Relaxed structures from a DFT study of Ti on Si's site at the Si core of the Frank partial of vacancy type in SiC (P63mc)

They can include metastable forms and reference structures, such as a clean host or a free molecule. Learned potentials proposed many of the starting structures, and made any amorphous part.

The defect in the dipole's cell (C360Si359Ti, charge +1, net moment 1 μB), relaxed in r2SCAN:
720
Lattice="15.9459 -19.0004 0.0069 16.0182 19.0004 0.1043 0 0 12.3107" pbc="T T T"
C 15.936 -9.072 0.032
Si 19.473 -8.435 0.048
C 21.253 -8.998 0.051
C 14.197 -6.486 0.051
C 19.481 -6.548 0.072
Si 15.984 -5.93 0.069
Si 21.236 -5.868 0.074
C 16.031 -4.059 0.106
C 21.251 -4.002 0.094
C 10.71 -3.706 0.071
Si 17.796 -3.439 0.11
Si 12.552 -3.339 0.106
C 8.99 2.87 0.118
Si 21.246 3.995 0.148
C 10.689 5.606 0.116
Si 7.115 5.749 0.065
C 16.01 5.929 0.123
C 21.274 5.855 0.106
Si 12.461 6.377 0.119
Si 17.771 6.572 0.115
C 7.127 7.653 0.064
C 12.469 8.253 0.097
C 17.769 8.463 0.09
Si 10.661 8.682 0.087
Si 15.993 9.077 0.091
C 10.664 10.561 0.065
C 17.872 -1.565 0.151
C 12.691 -1.511 0.189
Si 10.987 -0.871 0.248
Si 16.135 -0.935 0.162
Si 21.346 -0.917 0.151
C 16.126 0.93 0.194
Si 14.394 1.552 0.208
Si 19.525 1.551 0.226
C 14.294 3.409 0.163
C 19.49 3.422 0.157
Si 10.739 3.754 0.154
Si 16.034 4.057 0.153
C 11.046 0.916 0.294
C 21.251 0.911 0.312
Si 9.238 1.045 0.398
Si 6.331 0.248 1.222
C 25.267 0.456 1.329
C 7.999 -3.322 1.401
C 2.631 -2.902 1.445
Si 4.455 -2.31 1.418
C 4.491 -0.356 1.35
Si 0.793 0.323 1.431
C 16.782 -16.753 1.47
C 18.616 -14.2 1.52
C 13.232 -14.035 1.501
Si 15.029 -13.486 1.513
Si 20.402 -13.516 1.547
C 15.042 -11.568 1.543
C 9.729 -11.088 1.52
Si 13.286 -10.819 1.537
C 7.945 -8.383 1.5
Si 11.516 -8.145 1.539
C 6.166 -5.674 1.475
Si 7.971 -5.231 1.459
Si 24.225 -1.105 1.529
C 30.912 -0.31 1.548
Si 27.199 0.523 1.484
C 6.347 2.287 1.476
Si 2.659 2.881 1.47
C 20.401 -11.589 1.573
Si 18.606 -10.996 1.562
C 18.598 -9.097 1.581
C 13.267 -8.926 1.556
C 23.925 -8.749 1.6
Si 16.83 -8.456 1.578
Si 22.119 -8.306 1.595
C 16.845 -6.567 1.605
C 22.119 -6.439 1.609
C 11.521 -6.262 1.558
Si 18.611 -5.938 1.614
Si 13.342 -5.832 1.593
Si 23.867 -5.712 1.599
C 18.646 -4.065 1.643
C 13.399 -3.981 1.64
C 23.845 -3.892 1.595
Si 20.396 -3.407 1.642
Si 9.815 -3.02 1.614
Si 25.499 -2.977 1.589
C 29.125 -2.957 1.579
C 27.364 2.524 1.559
Si 29.186 3.027 1.575
Si 8.035 3.315 1.63
Si 23.877 3.809 1.573
C 8.028 5.218 1.617
C 23.931 5.655 1.588
Si 25.752 6.017 1.606
Si 9.778 6.1 1.646
Si 20.414 6.511 1.642
C 9.797 7.981 1.628
Si 7.982 8.375 1.605
C 15.124 8.421 1.634
C 20.417 8.393 1.621
Si 23.993 8.727 1.608
Si 13.331 8.941 1.631
Si 18.655 9.077 1.625
C 13.321 10.839 1.608
C 18.643 10.976 1.606
Si 11.512 11.297 1.602
Si 22.202 11.414 1.601
Si 16.859 11.631 1.604
C 11.499 13.211 1.589
C 16.844 13.553 1.584
Si 13.225 14.077 1.586
Si 18.639 14.171 1.576
Si 14.98 16.748 1.56
Si 15.185 -3.419 1.651
C 15.278 -1.554 1.699
C 20.485 -1.546 1.685
Si 13.555 -0.915 1.726
Si 18.729 -0.938 1.696
Si 16.957 1.563 1.734
C 11.68 3.321 1.705
C 16.894 3.438 1.696
C 22.093 3.36 1.686
Si 13.414 3.992 1.697
Si 18.641 4.057 1.691
C 13.372 5.841 1.663
C 18.64 5.932 1.658
Si 15.127 6.537 1.658
C 9.936 -1.181 1.818
C 13.57 0.926 1.757
C 18.689 0.927 1.755
Si 11.836 1.51 1.808
Si 22.167 1.513 1.872
C 8.765 -0.103 2.064
C 7.304 -0.57 2.577
Si 24.485 1.274 2.82
Si 7.178 -2.523 2.895
Si 3.56 0.309 2.922
C 14.04 -16.692 3.006
Si 15.87 -16.097 3.014
C 15.912 -14.172 3.048
Si 12.38 -13.296 3.044
Si 8.848 -7.85 3.039
C 8.835 -5.949 3.016
Si 5.313 -4.952 3.007
C 5.346 -3.003 2.967
C 1.724 -0.325 2.959
C 3.585 2.239 3
Si 5.397 2.914 3.025
Si 17.709 -13.554 3.062
C 17.716 -11.637 3.093
C 12.383 -11.381 3.07
Si 15.941 -10.968 3.087
Si 21.263 -10.885 3.121
Si 10.637 -10.564 3.061
C 15.936 -9.073 3.109
C 21.253 -8.998 3.129
C 10.602 -8.673 3.072
Si 14.179 -8.365 3.102
Si 19.473 -8.435 3.126
Si 24.799 -8.042 3.14
C 14.197 -6.486 3.129
C 19.482 -6.548 3.149
C 24.802 -6.172 3.137
Si 15.984 -5.93 3.147
Si 10.663 -5.574 3.096
Si 26.523 -5.27 3.133
C 10.71 -3.706 3.149
Si 22.993 -3.319 3.133
C 26.495 -3.339 3.127
Si 28.164 -2.342 3.102
C 23.156 -1.422 3.104
C 28.067 -0.271 3.051
Si 29.966 0.355 3.077
C 24.696 3.093 3.088
Si 26.543 3.327 3.11
C 5.382 4.871 3.078
C 26.599 5.251 3.136
Si 7.115 5.749 3.143
Si 23.072 6.334 3.138
C 7.127 7.653 3.141
C 23.075 8.208 3.145
C 10.664 10.561 3.143
C 21.304 10.848 3.143
C 15.976 10.978 3.147
Si 14.177 11.548 3.144
Si 19.538 11.585 3.141
C 14.153 13.485 3.127
C 19.53 13.506 3.119
Si 15.932 14.183 3.12
C 15.91 16.113 3.101
Si 17.73 16.748 3.087
Si 21.237 -5.867 3.152
C 16.031 -4.059 3.184
C 21.254 -4.001 3.171
Si 17.796 -3.439 3.189
Si 12.552 -3.338 3.184
C 17.871 -1.566 3.229
Si 16.134 -0.936 3.241
Si 21.359 -0.914 3.226
C 8.99 2.87 3.196
C 14.294 3.409 3.241
C 19.492 3.422 3.232
Si 10.739 3.754 3.232
Si 21.248 3.991 3.221
Si 16.034 4.058 3.231
C 10.689 5.606 3.194
C 16.01 5.929 3.201
C 21.274 5.853 3.182
Si 12.461 6.377 3.197
Si 17.771 6.572 3.193
C 12.469 8.252 3.174
C 17.769 8.463 3.168
Si 10.661 8.682 3.164
Si 21.32 8.957 3.155
Si 15.993 9.077 3.169
C 12.691 -1.511 3.267
Si 10.987 -0.871 3.326
C 16.124 0.929 3.273
Si 14.393 1.552 3.287
Si 19.541 1.551 3.299
C 11.046 0.916 3.373
C 21.279 0.917 3.377
Si 9.238 1.045 3.476
Si 6.331 0.248 4.3
C 4.493 -0.356 4.428
C 25.259 0.46 4.412
C 16.781 -16.753 4.548
Si 7.971 -5.231 4.537
C 7.999 -3.323 4.479
C 2.632 -2.902 4.523
Si 4.456 -2.31 4.496
Si 0.788 0.324 4.506
Si 2.658 2.881 4.547
C 18.616 -14.2 4.597
C 13.231 -14.037 4.579
Si 15.029 -13.487 4.591
Si 20.402 -13.516 4.624
C 15.041 -11.569 4.62
C 9.73 -11.095 4.596
Si 18.606 -10.996 4.639
Si 13.285 -10.821 4.614
C 13.266 -8.928 4.633
C 7.946 -8.384 4.577
Si 11.516 -8.145 4.616
C 11.522 -6.262 4.635
C 6.166 -5.674 4.553
C 29.114 -2.938 4.646
Si 24.228 -1.105 4.61
C 30.895 -0.308 4.619
Si 27.186 0.533 4.557
C 6.347 2.287 4.553
C 27.363 2.522 4.641
Si 23.875 3.803 4.649
Si 14.975 16.752 4.634
C 20.401 -11.589 4.651
C 18.598 -9.097 4.659
C 23.925 -8.75 4.677
Si 16.83 -8.457 4.655
Si 22.119 -8.307 4.673
C 16.845 -6.567 4.682
C 22.119 -6.439 4.687
Si 18.612 -5.938 4.692
Si 13.342 -5.832 4.67
Si 23.867 -5.713 4.676
C 18.647 -4.065 4.72
C 13.399 -3.981 4.718
C 23.846 -3.893 4.672
Si 15.185 -3.419 4.729
Si 20.398 -3.405 4.718
Si 9.815 -3.02 4.692
Si 25.499 -2.978 4.668
Si 29.185 3.027 4.654
Si 8.035 3.315 4.708
C 8.028 5.218 4.695
C 23.931 5.65 4.663
C 13.372 5.841 4.741
C 18.64 5.932 4.734
Si 25.752 6.006 4.679
Si 9.778 6.1 4.724
Si 15.127 6.537 4.736
Si 20.413 6.511 4.718
C 9.797 7.98 4.706
Si 7.982 8.374 4.682
C 15.124 8.421 4.712
C 20.417 8.393 4.697
Si 23.993 8.726 4.684
Si 13.33 8.94 4.709
Si 18.655 9.077 4.702
C 13.32 10.837 4.686
C 18.643 10.976 4.684
Si 11.512 11.297 4.679
Si 22.202 11.414 4.679
Si 16.859 11.631 4.682
C 11.498 13.212 4.666
C 16.845 13.553 4.661
Si 13.221 14.082 4.659
Si 18.64 14.171 4.654
C 15.277 -1.554 4.777
C 20.491 -1.544 4.759
Si 13.554 -0.915 4.804
Si 18.733 -0.938 4.771
C 13.57 0.926 4.836
C 18.697 0.927 4.828
Si 16.961 1.562 4.809
C 11.68 3.321 4.783
C 16.895 3.438 4.773
C 22.09 3.362 4.764
Si 13.414 3.992 4.775
Si 18.641 4.056 4.767
C 9.936 -1.181 4.896
Si 11.836 1.51 4.887
Si 22.166 1.516 4.955
C 8.765 -0.103 5.142
C 7.304 -0.57 5.655
Si 24.474 1.276 5.894
C 5.346 -3.003 6.044
Si 7.179 -2.524 5.972
C 1.721 -0.325 6.034
Si 3.558 0.309 5.999
C 14.038 -16.692 6.085
Si 15.869 -16.097 6.093
C 15.911 -14.172 6.125
Si 17.709 -13.555 6.14
Si 12.379 -13.296 6.123
C 12.382 -11.381 6.149
Si 10.637 -10.565 6.137
C 10.602 -8.673 6.148
Si 8.848 -7.85 6.116
C 8.835 -5.949 6.094
Si 5.313 -4.952 6.085
C 28.059 -0.27 6.116
C 3.584 2.238 6.078
Si 5.396 2.914 6.102
C 17.716 -11.637 6.171
Si 15.941 -10.969 6.165
Si 21.263 -10.885 6.198
C 15.936 -9.073 6.186
C 21.252 -8.998 6.206
Si 14.179 -8.365 6.179
Si 19.473 -8.435 6.204
Si 24.8 -8.043 6.217
C 14.197 -6.486 6.206
C 19.482 -6.548 6.227
C 24.802 -6.174 6.213
Si 15.984 -5.93 6.224
Si 21.237 -5.867 6.229
Si 10.663 -5.574 6.174
Si 26.523 -5.271 6.211
C 21.253 -4.001 6.249
C 10.71 -3.706 6.227
Si 22.992 -3.32 6.21
C 26.495 -3.34 6.205
Si 28.162 -2.341 6.18
C 23.153 -1.424 6.181
Si 29.96 0.355 6.154
C 24.694 3.095 6.166
Si 26.539 3.327 6.189
C 5.382 4.871 6.156
C 26.598 5.251 6.214
Si 7.115 5.749 6.221
Si 23.072 6.335 6.212
C 7.127 7.653 6.219
C 23.075 8.209 6.221
C 17.769 8.463 6.246
Si 10.661 8.681 6.242
Si 21.32 8.957 6.232
Si 15.993 9.077 6.246
C 10.664 10.56 6.22
C 21.304 10.848 6.22
C 15.976 10.978 6.224
Si 14.177 11.548 6.219
Si 19.538 11.585 6.219
C 14.152 13.486 6.199
C 19.53 13.506 6.197
Si 15.931 14.184 6.196
C 15.908 16.114 6.174
Si 17.728 16.748 6.163
C 16.031 -4.059 6.261
Si 17.796 -3.438 6.265
Si 12.552 -3.338 6.261
C 17.873 -1.565 6.305
C 12.69 -1.511 6.345
Si 16.135 -0.935 6.317
Si 21.358 -0.915 6.303
C 8.99 2.87 6.273
C 14.295 3.409 6.319
C 19.49 3.422 6.309
Si 10.739 3.754 6.309
Si 21.244 3.996 6.297
Si 16.035 4.057 6.309
C 10.689 5.606 6.271
C 16.011 5.929 6.279
C 21.273 5.856 6.258
Si 12.461 6.377 6.275
Si 17.771 6.571 6.27
C 12.469 8.252 6.252
Si 10.987 -0.871 6.404
C 16.128 0.93 6.35
Si 14.395 1.551 6.364
Si 19.54 1.552 6.376
C 11.046 0.916 6.45
C 21.274 0.916 6.455
Si 9.238 1.045 6.554
Si 6.331 0.248 7.378
C 4.491 -0.356 7.505
C 25.249 0.457 7.484
C 16.78 -16.753 7.626
C 6.166 -5.674 7.631
Si 7.971 -5.231 7.614
C 7.999 -3.323 7.556
C 2.63 -2.902 7.599
Si 4.455 -2.31 7.573
Si 0.788 0.323 7.582
Si 27.177 0.527 7.632
C 6.347 2.287 7.631
Si 2.658 2.881 7.625
C 18.616 -14.2 7.675
C 13.229 -14.037 7.657
Si 15.028 -13.487 7.669
Si 20.402 -13.516 7.702
C 15.041 -11.569 7.698
C 20.401 -11.589 7.728
C 9.728 -11.089 7.671
Si 18.606 -10.996 7.716
Si 13.285 -10.82 7.691
C 18.598 -9.097 7.736
C 13.266 -8.927 7.71
Si 16.83 -8.457 7.732
C 7.945 -8.383 7.655
Si 11.515 -8.146 7.694
C 11.521 -6.262 7.713
Si 13.342 -5.832 7.748
C 23.847 -3.898 7.748
Si 25.498 -2.979 7.747
C 29.12 -2.954 7.716
Si 24.222 -1.11 7.688
C 30.9 -0.309 7.693
C 27.359 2.522 7.723
Si 29.182 3.026 7.734
Si 23.87 3.812 7.722
C 23.929 5.657 7.738
C 11.498 13.211 7.744
C 16.844 13.553 7.738
Si 13.223 14.078 7.733
Si 18.639 14.171 7.731
Si 14.975 16.748 7.709
C 23.925 -8.749 7.755
Si 22.118 -8.307 7.75
C 16.845 -6.567 7.759
C 22.119 -6.44 7.765
Si 18.611 -5.938 7.769
Si 23.868 -5.716 7.753
C 18.646 -4.065 7.798
C 13.399 -3.981 7.795
Si 15.185 -3.419 7.806
Si 20.397 -3.406 7.796
Si 9.815 -3.02 7.769
C 20.487 -1.544 7.836
Si 18.731 -0.938 7.848
Si 8.035 3.315 7.785
C 22.085 3.37 7.839
Si 18.643 4.056 7.845
C 8.028 5.218 7.773
C 13.372 5.841 7.818
C 18.641 5.931 7.813
Si 25.75 6.016 7.753
Si 9.778 6.1 7.802
Si 15.128 6.537 7.813
Si 20.414 6.511 7.797
C 9.797 7.98 7.784
Si 7.982 8.375 7.76
C 15.124 8.421 7.79
C 20.417 8.393 7.776
Si 23.993 8.727 7.761
Si 13.331 8.941 7.786
Si 18.655 9.077 7.78
C 13.321 10.839 7.763
C 18.642 10.976 7.761
Si 11.512 11.297 7.757
Si 22.202 11.414 7.756
Si 16.859 11.631 7.759
C 15.278 -1.554 7.854
Si 13.555 -0.915 7.882
C 13.57 0.926 7.912
C 18.701 0.928 7.909
Si 16.964 1.562 7.889
C 11.68 3.321 7.861
C 16.896 3.438 7.851
Si 13.415 3.992 7.852
C 9.936 -1.181 7.974
Si 11.836 1.51 7.964
Si 22.16 1.524 8.024
C 8.765 -0.103 8.219
C 7.303 -0.57 8.732
Si 24.44 1.296 8.933
Si 7.178 -2.524 9.05
C 5.346 -3.003 9.122
C 1.72 -0.326 9.111
Si 3.558 0.309 9.076
C 14.034 -16.694 9.164
Si 15.867 -16.098 9.171
C 15.912 -14.172 9.203
Si 17.709 -13.555 9.217
Si 12.38 -13.29 9.201
C 17.717 -11.637 9.248
C 12.384 -11.377 9.226
Si 15.942 -10.967 9.242
Si 10.636 -10.564 9.215
C 10.601 -8.672 9.226
Si 8.848 -7.85 9.194
C 8.835 -5.949 9.172
Si 5.312 -4.952 9.162
Si 28.175 -2.354 9.249
C 23.137 -1.447 9.247
C 28.096 -0.338 9.152
Si 29.963 0.346 9.233
C 3.584 2.238 9.155
Si 5.396 2.914 9.18
C 24.689 3.106 9.234
C 5.382 4.871 9.233
Si 17.728 16.748 9.24
Si 21.263 -10.885 9.276
C 15.936 -9.072 9.263
C 21.252 -8.998 9.284
Si 14.179 -8.364 9.256
Si 19.473 -8.436 9.281
Si 24.799 -8.042 9.296
C 14.197 -6.486 9.284
C 19.481 -6.549 9.305
C 24.802 -6.171 9.293
Si 15.984 -5.93 9.302
Si 21.235 -5.87 9.307
Si 10.663 -5.574 9.252
Si 26.523 -5.269 9.29
C 16.031 -4.059 9.339
C 21.25 -4.006 9.326
C 10.71 -3.706 9.304
Si 17.796 -3.439 9.343
Si 12.552 -3.339 9.339
Si 22.988 -3.33 9.283
C 26.497 -3.338 9.282
Si 26.53 3.355 9.263
C 26.594 5.27 9.284
C 10.689 5.606 9.349
Si 7.115 5.749 9.298
C 21.275 5.855 9.338
Si 23.073 6.335 9.291
Si 17.771 6.571 9.348
C 7.127 7.653 9.297
C 23.076 8.21 9.299
C 12.469 8.253 9.33
C 17.769 8.463 9.324
Si 10.661 8.682 9.32
Si 21.321 8.957 9.31
Si 15.993 9.077 9.324
C 10.664 10.561 9.298
C 21.304 10.848 9.298
C 15.976 10.979 9.302
Si 14.177 11.549 9.298
Si 19.538 11.585 9.296
C 14.151 13.487 9.278
C 19.53 13.507 9.275
Si 15.931 14.184 9.273
C 15.908 16.113 9.252
C 17.872 -1.565 9.382
C 12.691 -1.511 9.422
Si 16.135 -0.936 9.395
Si 21.355 -0.918 9.38
C 16.126 0.929 9.426
Si 14.394 1.552 9.441
C 8.99 2.87 9.351
C 14.295 3.409 9.396
C 19.493 3.422 9.39
Si 10.739 3.754 9.387
Si 21.247 3.996 9.376
Si 16.035 4.057 9.386
C 16.011 5.929 9.356
Si 12.461 6.377 9.352
Si 10.987 -0.871 9.481
C 11.046 0.916 9.527
C 21.294 0.917 9.543
Si 19.547 1.552 9.459
Si 9.238 1.045 9.631
Si 6.331 0.248 10.455
C 25.075 0.482 10.521
C 7.999 -3.322 10.634
C 4.491 -0.356 10.583
C 16.78 -16.754 10.703
C 13.24 -14.022 10.735
Si 15.033 -13.48 10.747
C 7.945 -8.383 10.733
C 6.165 -5.674 10.708
Si 7.971 -5.231 10.692
C 2.63 -2.902 10.677
Si 4.455 -2.31 10.651
Si 0.788 0.322 10.66
Ti 27.128 0.535 10.735
C 6.347 2.287 10.709
Si 2.658 2.88 10.703
C 18.616 -14.2 10.753
Si 20.402 -13.516 10.78
C 15.045 -11.564 10.776
C 20.401 -11.589 10.806
C 9.729 -11.089 10.751
Si 18.606 -10.996 10.794
Si 13.287 -10.817 10.769
C 18.598 -9.097 10.814
C 13.267 -8.925 10.788
C 23.925 -8.749 10.833
Si 16.83 -8.457 10.81
Si 22.119 -8.306 10.828
Si 11.515 -8.145 10.772
C 16.845 -6.567 10.837
C 22.119 -6.438 10.843
C 11.521 -6.262 10.79
Si 18.611 -5.938 10.847
Si 13.342 -5.832 10.825
Si 23.869 -5.71 10.833
C 23.847 -3.887 10.829
Si 9.815 -3.02 10.847
Si 25.503 -2.968 10.825
C 29.12 -2.947 10.802
Si 24.178 -1.115 10.757
C 30.901 -0.314 10.774
C 27.352 2.634 10.803
Si 29.184 3.041 10.812
Si 23.877 3.807 10.804
C 23.93 5.654 10.819
Si 25.751 6.016 10.835
Si 7.982 8.375 10.838
Si 23.993 8.727 10.84
C 13.321 10.839 10.841
C 18.642 10.976 10.839
Si 11.512 11.297 10.835
Si 22.202 11.414 10.834
Si 16.859 11.631 10.837
C 11.499 13.212 10.822
C 16.844 13.553 10.816
Si 13.223 14.081 10.815
Si 18.639 14.171 10.809
Si 14.977 16.747 10.789
C 18.646 -4.065 10.875
C 13.399 -3.981 10.873
Si 15.185 -3.419 10.884
Si 20.396 -3.407 10.873
C 15.278 -1.554 10.932
C 20.486 -1.546 10.913
Si 18.73 -0.938 10.926
Si 8.035 3.315 10.863
C 11.68 3.321 10.938
C 16.895 3.438 10.929
C 22.089 3.365 10.923
Si 13.414 3.992 10.93
Si 18.642 4.057 10.924
C 8.028 5.218 10.85
C 13.372 5.841 10.896
C 18.64 5.932 10.89
Si 9.778 6.101 10.879
Si 15.128 6.537 10.891
Si 20.414 6.511 10.875
C 9.797 7.981 10.861
C 15.124 8.422 10.867
C 20.417 8.393 10.854
Si 13.331 8.941 10.864
Si 18.655 9.077 10.858
Si 13.555 -0.915 10.959
C 13.57 0.926 10.99
C 18.694 0.927 10.982
Si 11.836 1.51 11.041
Si 16.96 1.563 10.963
C 9.936 -1.181 11.051
Si 22.144 1.528 11.143
C 8.765 -0.103 11.297
C 7.303 -0.57 11.81
Si 7.178 -2.523 12.128
Si 24.441 1.298 12.087
C 14.037 -16.697 12.238
Si 15.868 -16.099 12.247
C 8.835 -5.949 12.249
Si 5.312 -4.952 12.24
C 5.346 -3.003 12.199
C 1.721 -0.325 12.19
Si 3.558 0.309 12.154
C 3.585 2.238 12.233
C 15.912 -14.172 12.28
Si 17.709 -13.555 12.296
Si 12.382 -13.287 12.279
C 17.717 -11.637 12.326
C 12.385 -11.374 12.304
Si 15.942 -10.967 12.321
Si 10.637 -10.564 12.294
C 10.601 -8.672 12.304
Si 14.179 -8.364 12.334
Si 8.848 -7.849 12.272
Si 10.663 -5.574 12.329
C 23.139 -1.423 12.341
C 28.129 -0.348 12.342
Si 29.972 0.337 12.318
Si 5.396 2.914 12.258
C 24.702 3.111 12.322
Si 26.54 3.363 12.349
C 5.382 4.871 12.311
C 15.909 16.113 12.332
Si 17.728 16.748 12.319
Si 21.263 -10.884 12.354
Si 24.8 -8.041 12.373
C 24.802 -6.17 12.37
Si 26.525 -5.268 12.367
Si 22.988 -3.32 12.368
C 26.5 -3.336 12.361
Si 28.183 -2.352 12.351
C 26.598 5.276 12.38
Si 23.073 6.334 12.371
C 23.076 8.209 12.378
Si 21.321 8.957 12.388
C 21.304 10.848 12.376
C 15.976 10.979 12.38
Si 14.177 11.549 12.376
Si 19.538 11.585 12.374
C 14.152 13.487 12.357
C 19.529 13.507 12.352
Si 15.931 14.184 12.352
